Relaxed structures from a DFT study of gaseous PO(OMe); name: methoxooxophosphorus

They can include metastable forms and fragments. An ion may have rearranged or come apart. Learned potentials proposed many of the starting structures.

The neutral form of PO(OMe) (1 C, 3 H, 2 O and 1 P atoms, singlet), relaxed in ωB97X-D3(BJ):
7
pbc="F F F"
P -1.721 0.778 0.18
O -1.127 1.7 -0.795
C 0.641 -0.496 0.09
O -0.698 -0.375 0.602
H 0.738 -1.485 -0.358
H 0.837 0.279 -0.65
H 1.331 -0.402 0.93

The cation of PO(OMe) (1 C, 3 H, 2 O and 1 P atoms, charge +1, doublet), relaxed in ωB97X-D3(BJ):
7
pbc="F F F"
P -0.425 -1.582 0.584
O -1.419 -2.284 1.376
C 0.445 0.839 -0.456
O -0.448 -0.086 0.317
H -0.201 1.274 -1.213
H 1.266 0.27 -0.885
H 0.781 1.569 0.276

The anion of PO(OMe) (1 C, 3 H, 2 O and 1 P atoms, charge -1, doublet), relaxed in ωB97X-D3(BJ):
7
pbc="F F F"
P -1.634 0.636 -0.734
O -0.653 1.647 -1.319
C 0.507 -0.465 0.401
O -0.841 -0.119 0.591
H 0.616 -1.229 -0.387
H 1.107 0.404 0.107
H 0.898 -0.874 1.341
